Relaxed structures from a DFT study of an N vacancy near the interface of Si3N4 on the polar faces of Al0.25Ga0.75N

They can include metastable forms and reference structures, such as a clean host or a free molecule. Learned potentials proposed many of the starting structures, and made any amorphous part.

A periodic cell (Al40Ga110H42N291Si100, charge +2, net moment 1 μB), relaxed in HSE06:
583
Lattice="11.0371 11.4701 0 -11.9201 11.4701 0 -0.3003 -0.2072 23.7841" pbc="T T T"
H -4.185 10.322 0.015
H 7.283 10.339 0.016
N 0.022 6.634 0.513
N -1.724 12.676 0.472
N 9.752 12.676 0.471
N -0.403 18.106 0.53
N -2.308 4.413 0.673
N -2.743 15.879 0.669
N -5.818 16.496 0.736
N 0.735 3.521 0.82
N 2.129 8.929 0.814
N -0.917 9.687 0.822
N -7.173 11.076 0.764
N 4.305 11.088 0.767
N -4.927 13.454 0.8
N 6.547 13.459 0.801
N -8.084 14.182 0.809
N 3.39 14.192 0.826
N 0.309 14.998 0.831
N 5.644 16.502 0.758
N 1.678 20.376 0.84
N -1.36 21.157 0.822
N -3.183 7.376 0.911
N -6.239 8.045 0.908
N 5.251 8.07 0.871
N -3.615 18.849 0.915
N -4.009 10.424 1.002
N 7.468 10.433 1.003
N -10.286 11.891 0.963
N 1.194 11.9 0.959
N 2.656 17.282 0.962
Ga -3.171 13.97 1.232
Ga 8.298 13.971 1.237
N 3.085 5.815 1.279
Ga 1.711 7.126 1.313
Ga -1.363 7.872 1.324
Al -2.231 10.979 1.311
Al 9.249 10.975 1.31
Ga -1.775 19.332 1.325
Al 0.39 1.669 1.351
Ga 2.538 3.991 1.417
Ga -0.543 4.874 1.385
Ga -3.654 5.576 1.433
Al 4.855 6.301 1.384
Al 0.829 10.211 1.418
Ga -5.383 11.745 1.414
Ga 6.094 11.757 1.419
Ga -8.553 12.349 1.424
Ga 2.922 12.378 1.428
Al -0.04 13.161 1.351
Ga -6.226 14.663 1.383
Ga 5.241 14.67 1.39
Ga -0.963 16.349 1.385
Ga -4.067 17.046 1.431
Al 4.319 17.743 1.448
Ga 1.344 18.525 1.368
Al 0.394 21.66 1.418
Ga -4.5 8.637 1.537
Ga 7.002 8.648 1.537
Ga -7.582 9.329 1.488
Ga 3.907 9.352 1.486
Ga 2.136 15.57 1.45
N -2.687 2.522 3.25
Al 3.056 5.841 3.243
N -2.253 10.941 3.232
N 9.226 10.943 3.231
N -3.13 13.989 3.247
N 0.356 1.766 3.272
N -0.511 4.852 3.304
N 4.872 6.351 3.332
N -1.38 7.845 3.289
N 0.86 10.081 3.326
N -0.088 13.234 3.269
N -6.263 14.801 3.347
N -0.957 16.322 3.301
N -1.82 19.317 3.288
N 0.417 21.551 3.327
N 2.57 4.037 3.397
N -3.653 5.551 3.36
N -6.653 6.333 3.37
N 1.711 7.143 3.357
N -4.534 8.619 3.446
N 6.947 8.621 3.448
N -7.584 9.326 3.415
N 3.895 9.321 3.414
N -5.395 11.68 3.365
N 6.083 11.68 3.369
N -8.425 12.431 3.376
N 3.052 12.43 3.378
N 5.218 14.797 3.352
N 2.132 15.528 3.399
N -4.093 17.019 3.359
N 1.288 18.588 3.367
Ga -2.284 4.29 3.946
Ga -0.937 9.655 3.923
Ga -10.234 11.918 3.905
Ga 1.243 11.931 3.904
Ga -1.823 12.717 3.936
Ga 9.651 12.716 3.934
Ga -4.919 13.484 3.915
Ga 6.552 13.492 3.921
Ga -2.712 15.757 3.939
Al 2.598 17.303 3.912
Ga -1.375 21.121 3.926
Ga 0.796 3.526 3.956
Ga -0.044 6.612 3.977
Ga -3.158 7.345 3.968
Al -6.267 8.081 4.009
Al 5.218 8.089 3.999
Al 2.139 8.869 3.986
Ga -4.028 10.438 3.963
Ga 7.454 10.445 3.961
Ga -7.133 11.142 4.025
Ga 4.344 11.156 4.03
Ga -8.009 14.224 3.976
Ga 3.46 14.233 3.983
Ga 0.362 14.998 3.959
Al -5.825 16.528 3.956
Al 5.643 16.53 3.969
Ga -0.475 18.082 3.986
Ga -3.587 18.816 3.967
Al 1.695 20.326 3.993
N -5.821 16.511 5.849
N 2.556 17.315 5.842
N -1.386 1.232 5.889
N 0.78 3.557 5.918
N -2.22 4.305 5.897
N -5.371 5.044 5.855
N -0.033 6.562 5.935
N -3.151 7.36 5.906
N -6.289 8.13 5.888
N 5.174 8.118 5.886
N -9.317 8.855 5.894
N 2.161 8.861 5.895
N -0.945 9.654 5.879
N -4.057 10.457 5.916
N 7.418 10.458 5.915
N -10.227 11.936 5.886
N 1.253 11.942 5.882
N -1.824 12.7 5.889
N -4.936 13.433 5.893
N 6.546 13.431 5.896
N -8.018 14.22 5.923
N 3.453 14.223 5.925
N 0.332 15.019 5.914
N -2.669 15.769 5.893
N -0.477 18.032 5.937
N -3.591 18.832 5.907
N -1.389 21.125 5.878
N -7.108 11.129 5.978
N 4.366 11.125 5.982
Ga -2.724 2.502 6.513
Al -0.505 4.804 6.536
Ga -3.612 5.557 6.497
Ga -6.708 6.32 6.512
Ga -1.407 7.895 6.539
Ga -4.513 8.648 6.504
Ga 6.997 8.659 6.508
Al -7.586 9.36 6.521
Al 3.894 9.376 6.535
Ga -10.65 10.141 6.546
Ga -2.276 10.925 6.543
Ga 9.209 10.917 6.544
Al -5.371 11.683 6.53
Al 6.104 11.69 6.531
Ga -3.157 13.968 6.511
Ga -6.241 14.719 6.545
Ga 5.224 14.732 6.531
Ga 2.127 15.526 6.519
Al -0.934 16.275 6.521
Ga -4.018 17.028 6.499
Al 1.28 18.564 6.487
Ga -1.803 19.346 6.532
Ga 0.368 1.711 6.563
Ga 2.533 3.871 6.606
Ga 4.928 6.356 6.584
Al 1.557 7.258 6.58
Ga 0.807 10.192 6.555
Ga -8.465 12.401 6.568
Ga 3.012 12.443 6.563
Ga -0.06 13.221 6.555
N -0.487 4.79 8.423
N -3.652 5.554 8.43
N 1.72 7.098 8.398
N -4.534 8.627 8.445
N 6.939 8.625 8.445
N -7.558 9.329 8.409
N 3.919 9.328 8.416
N -5.385 11.687 8.432
N 6.094 11.686 8.433
N -3.165 13.972 8.45
N -0.932 16.261 8.414
N -4.099 17.022 8.428
N 1.282 18.566 8.376
N 0.415 1.703 8.525
N -2.722 2.502 8.452
N 2.608 4 8.506
N -6.653 6.315 8.47
N 4.827 6.315 8.491
N -1.374 7.91 8.473
N -10.636 10.192 8.516
N 0.844 10.19 8.519
N -2.268 10.914 8.492
N 9.208 10.914 8.492
N -8.498 12.472 8.523
N 2.98 12.471 8.522
N -0.027 13.171 8.522
N -6.291 14.754 8.492
N 5.189 14.754 8.487
N 2.167 15.478 8.478
N -1.819 19.381 8.471
Ga -2.291 4.308 9.036
Ga -3.176 7.358 9.023
Al -6.259 8.088 9.029
Ga -2.717 15.778 9.032
Ga -0.481 18.073 9.026
Ga -3.605 18.83 9.022
Ga -1.399 1.232 9.116
Al -5.377 5.033 9.052
Ga 3.018 5.814 9.105
Ga -0.067 6.595 9.055
Al 5.224 8.111 9.054
Ga -9.327 8.855 9.11
Ga 2.159 8.884 9.141
Ga -4.053 10.408 9.089
Ga 7.426 10.414 9.092
Ga -7.165 11.126 9.07
Ga 4.311 11.144 9.071
Ga -1.833 12.706 9.111
Ga -4.933 13.462 9.099
Ga 6.535 13.471 9.094
Al -8.007 14.21 9.131
Al 3.454 14.232 9.103
Ga 0.402 14.988 9.132
Al -5.799 16.486 9.077
Ga 2.578 17.285 9.09
Ga 0.817 3.507 9.162
Ga -0.926 9.699 9.203
Al -10.205 11.918 9.173
Al 1.274 11.931 9.171
Ga -1.363 21.163 9.195
N -5.351 4.998 10.943
N -3.136 7.379 10.925
N -6.268 8.083 10.914
N 5.208 8.084 10.927
N -0.462 18.11 10.946
N -3.582 18.849 10.924
N -2.283 4.312 10.954
N 2.963 5.839 11.036
N -0.019 6.638 10.96
N -4.049 10.41 11.048
N 7.428 10.409 11.049
N -7.215 11.045 11.006
N 4.264 11.045 11.005
N -1.855 12.764 11.05
N -8.016 14.232 11.014
N 3.46 14.233 11
N -2.727 15.783 10.951
N -5.794 16.467 10.955
N 2.521 17.311 11.034
N -1.413 1.293 11.053
N 0.817 3.494 11.138
N -9.303 8.805 11.074
N 2.178 8.806 11.087
N -10.237 11.919 11.088
N 1.243 11.919 11.087
N -4.884 13.45 11.063
N 6.595 13.45 11.061
N 0.376 14.965 11.125
N -0.923 9.754 11.212
N -1.366 21.223 11.209
Ga -0.518 4.862 11.546
Ga -0.952 16.334 11.53
Al -2.695 2.577 11.583
Ga -3.623 5.618 11.589
Ga -6.699 6.269 11.559
Ga 4.783 6.27 11.573
Ga -1.387 7.902 11.614
Ga -4.499 8.593 11.568
Ga 6.985 8.595 11.575
Al -7.554 9.26 11.604
Al 3.928 9.27 11.622
Ga -5.457 11.635 11.598
Ga 6.023 11.639 11.598
Al -0.091 13.178 11.648
Al -3.133 14.049 11.581
Ga -6.248 14.692 11.65
Ga 5.225 14.698 11.633
Ga -4.056 17.089 11.592
Ga -1.823 19.367 11.606
Al 0.35 1.699 11.657
Al 1.667 7.071 11.689
Ga -8.45 12.426 11.717
Ga 3.03 12.438 11.708
Al 1.225 18.54 11.676
Ga 2.604 4.052 11.796
Ga -2.352 11.03 11.764
Ga 9.129 11.025 11.765
Ga 2.162 15.528 11.784
Ga -10.538 10.111 11.871
Ga 0.938 10.121 11.881
H 0.234 1.499 13.233
H -0.208 12.966 13.223
H -8.237 12.582 13.293
H 3.251 12.583 13.287
N -2.535 2.945 13.386
N -5.823 11.499 13.428
N 5.654 11.494 13.428
N -2.978 14.414 13.384
N -0.684 5.196 13.463
N -3.402 5.765 13.498
N -6.468 6.1 13.453
N 5.005 6.102 13.462
N -1.492 7.81 13.5
N -4.503 8.272 13.451
N 6.974 8.272 13.455
N -1.125 16.667 13.453
N -3.845 17.235 13.5
N 0.944 18.626 13.545
N -1.935 19.279 13.495
N 1.388 7.154 13.553
N -7.425 8.685 13.552
N 4.054 8.688 13.561
N 2.949 4.279 13.664
N -6.346 14.608 13.739
N 5.13 14.606 13.731
N 2.508 15.748 13.657
N -9.909 9.831 13.811
N 1.569 9.83 13.815
N -2.897 11.473 13.806
N 8.58 11.472 13.807
H -0.021 4.531 13.891
Si -2.33 4.563 13.938
H -7.22 9.616 13.946
H 6.1 14.861 13.945
Si -2.767 16.033 13.934
H -0.461 16.002 13.878
Si -3.089 7.407 14.011
Si -5.995 7.61 14.042
Si 5.485 7.612 14.05
H 4.259 9.618 13.959
H -5.377 14.864 13.955
Si -3.529 18.877 14.012
Si -0.22 6.838 14.122
Si -0.661 18.308 14.115
Si -7.371 16.121 14.225
Si 4.108 16.12 14.216
H 0.451 2.648 14.314
Si 2.378 8.345 14.321
H 0.012 14.116 14.307
Si 1.937 19.814 14.313
H -2.158 10.982 14.36
H 9.319 10.98 14.362
Si -4.52 11.192 14.49
Si 6.956 11.193 14.492
Si -6.3 12.823 14.468
Si 5.173 12.824 14.462
Si -3.074 13.197 14.57
Si 8.403 13.196 14.571
N 0.554 3.391 15.013
N 0.114 14.86 15.005
Si 2.173 3.905 15.132
Si -10.58 10.606 15.109
Si 0.897 10.606 15.112
Si 1.733 15.376 15.124
N -4.65 12.858 15.156
N 6.825 12.858 15.153
N -10.39 12.278 15.379
N 1.087 12.276 15.38
N -0.805 10.653 15.531
N -1.245 22.125 15.529
N -2.275 4.315 15.604
N -2.714 15.784 15.599
N -3.019 7.852 15.716
N -8.549 14.216 15.71
N 2.93 14.215 15.706
N -3.46 19.325 15.716
N -1.375 1.839 15.768
N -5.794 7.654 15.752
N 5.685 7.655 15.758
N -4.892 10.178 15.785
N 6.585 10.18 15.789
N -7.256 11.949 15.772
N 4.22 11.947 15.771
N -1.815 13.309 15.767
N -0.39 6.788 15.87
N 4.258 16.309 15.947
N -0.832 18.258 15.865
Si -0.862 3.459 16.032
N -8.674 8.049 16.003
N 2.805 8.048 16.009
Si -1.299 14.93 16.025
N -7.22 16.308 15.953
Si -0.094 0.81 16.136
Si -0.535 12.279 16.137
Si -8.894 12.654 16.143
Si 2.584 12.655 16.143
H -2.442 5.104 16.212
H -2.877 16.574 16.208
N 1.944 5.254 16.257
Si -4.448 8.589 16.289
Si 7.032 8.591 16.293
N 1.502 16.726 16.25
Si -7.11 7.932 16.744
Si 4.37 7.934 16.75
N -10.196 10.024 16.745
N 1.281 10.022 16.747
Si -2.117 19.053 16.748
Si -1.677 7.582 16.75
Si -6.21 10.866 16.775
Si 5.267 10.87 16.778
Si -7.387 14.817 16.847
Si 4.091 14.819 16.842
H -5.505 13.532 16.927
H 5.973 13.532 16.93
Si 0.488 5.751 17.008
Si 0.047 17.222 17.004
Si 3.436 5.398 17.059
Si -0.369 10.198 17.149
Si 2.994 16.869 17.053
Si -0.809 21.67 17.148
Si -8.972 9.164 17.442
Si 2.507 9.167 17.447
N -7.239 9.579 17.375
N 4.239 9.58 17.379
N -0.411 4.216 17.473
N -0.851 15.686 17.467
N -6.231 13.833 17.582
N 5.245 13.834 17.582
H -4.669 6.049 17.695
H -5.113 17.525 17.696
N -1.181 8.914 17.791
N -9.328 12.83 17.789
N 2.147 12.831 17.787
N -1.623 20.386 17.787
N -0.145 0.315 17.859
N -2.078 6.431 17.944
N -0.586 11.783 17.86
N -2.52 17.903 17.942
N 3.607 18.177 17.95
N 4.048 6.707 17.954
N -4.4 8.77 18.003
N 7.077 8.772 18.008
N -5.072 11.592 18.028
N 6.397 11.594 18.034
N 3.495 4.01 18.066
N 3.052 15.482 18.06
H -9.891 12.095 18.187
H 1.58 12.099 18.185
N 0.603 6.747 18.442
N 0.159 18.218 18.438
H -3.158 13.612 18.489
H 8.298 13.62 18.538
Si -3.549 5.994 18.65
Si -3.99 17.467 18.647
Si -4.109 10.361 18.728
Si 7.363 10.364 18.731
Si -9.251 14.204 18.795
Si 2.23 14.206 18.793
Si -1.415 3.893 18.911
Si -1.856 15.363 18.903
N -1.828 2.213 18.981
Si -6.008 12.747 19.003
Si 5.459 12.755 19.01
N -2.27 13.681 18.977
N -3.121 4.434 19.206
Si -0.912 6.518 19.227
N -9.371 8.848 19.18
N 2.109 8.85 19.186
N -3.565 15.901 19.19
Si -1.354 17.986 19.226
Si -1.118 0.685 19.27
Si -1.557 12.156 19.273
N -2.502 10.673 19.355
N 8.973 10.675 19.353
Si -1.37 9.3 19.489
Si -1.815 20.77 19.484
Si -4.982 8.127 19.562
Si 6.5 8.126 19.568
Si 4.273 6.285 19.67
Si 3.827 17.753 19.668
N 1.294 3.034 19.823
Si 1.603 7.27 19.782
N -6.939 11.409 19.804
N 4.537 11.406 19.815
N 0.86 14.505 19.825
Si 1.16 18.738 19.782
N -0.544 4.985 19.941
N -0.99 16.451 19.933
N -8.124 13.772 19.992
N 3.374 13.768 19.974
N -6.496 16.381 20.032
N 4.981 16.381 20.028
N 2.563 5.865 20.132
N -3.985 6.865 20.098
N -6.587 7.93 20.116
N 4.893 7.928 20.124
N 2.119 17.335 20.124
N -4.425 18.332 20.1
N -1.582 7.777 20.173
N -4.839 9.755 20.167
N 6.637 9.755 20.171
N -5.53 13.955 20.22
N 5.954 13.958 20.227
N -2.026 19.247 20.169
Si -4.378 4.058 20.291
Si -4.814 15.521 20.279
N -0.026 9.89 20.444
Si -9.764 10.062 20.417
Si 1.718 10.068 20.423
N -9.784 11.789 20.355
N 1.697 11.793 20.359
N -0.47 21.361 20.436
Si 1.131 4.663 20.461
Si 0.685 16.134 20.464
Si -6.695 9.74 20.644
Si -8.15 12.201 20.644
Si 3.328 12.209 20.65
Si -7.03 14.84 20.6
Si 4.451 14.843 20.608
Si 4.782 9.742 20.651
Si 1.126 1.598 20.896
Si 0.686 13.074 20.902
N -0.491 0.936 20.997
H -0.384 10.704 20.957
N -0.931 12.408 20.995
H -0.828 22.171 20.954
Si -2.796 7.379 21.312
Si -3.231 18.845 21.316
H -0.294 19.695 21.344
N 0.695 7.366 21.402
H 0.154 8.229 21.35
N 0.253 18.837 21.396
N -8.338 9.891 21.512
N 3.138 9.887 21.524
Si -4.217 10.091 21.763
Si 7.261 10.087 21.766
N -4.139 4.325 22.033
N -3.545 11.745 22.019
N 7.931 11.743 22.019
N -4.565 15.788 22.02
N 0.784 4.834 22.189
N -1.944 6.027 22.206
N -3.282 8.741 22.18
N 8.194 8.737 22.182
N 0.332 16.302 22.18
N -2.377 17.501 22.212
N -5.947 10.148 22.251
N 5.53 10.146 22.259
H -4.353 12.296 22.324
H 7.122 12.298 22.316
N -7.85 12.406 22.323
N 3.625 12.416 22.329
N -7.416 15.12 22.262
N 4.06 15.119 22.264
Si -1.671 1.251 22.364
N 1.663 2.297 22.39
N -1.377 3.035 22.377
H -6.019 6.148 22.39
H 5.461 6.139 22.389
Si -2.108 12.726 22.365
N 1.224 13.768 22.394
N -1.811 14.504 22.379
Si -0.186 6.237 22.461
Si -0.609 17.712 22.485
Si -2.532 4.406 22.68
Si -2.955 15.875 22.677
Si -7.427 10.822 22.794
Si 4.052 10.835 22.797
Si -6.14 16.213 22.758
Si 5.313 16.226 22.784
Si 0.353 3.345 22.872
Si -8.497 13.875 22.866
Si 2.976 13.888 22.888
Si -0.073 14.822 22.89
H 5.004 7.971 23.64
H 1.9 8.747 23.578
H -1.268 9.464 23.584
H 1.446 20.155 23.604
H -1.707 20.931 23.584
H -3.539 7.34 23.686
H -6.509 7.889 23.673
H -3.965 18.812 23.69
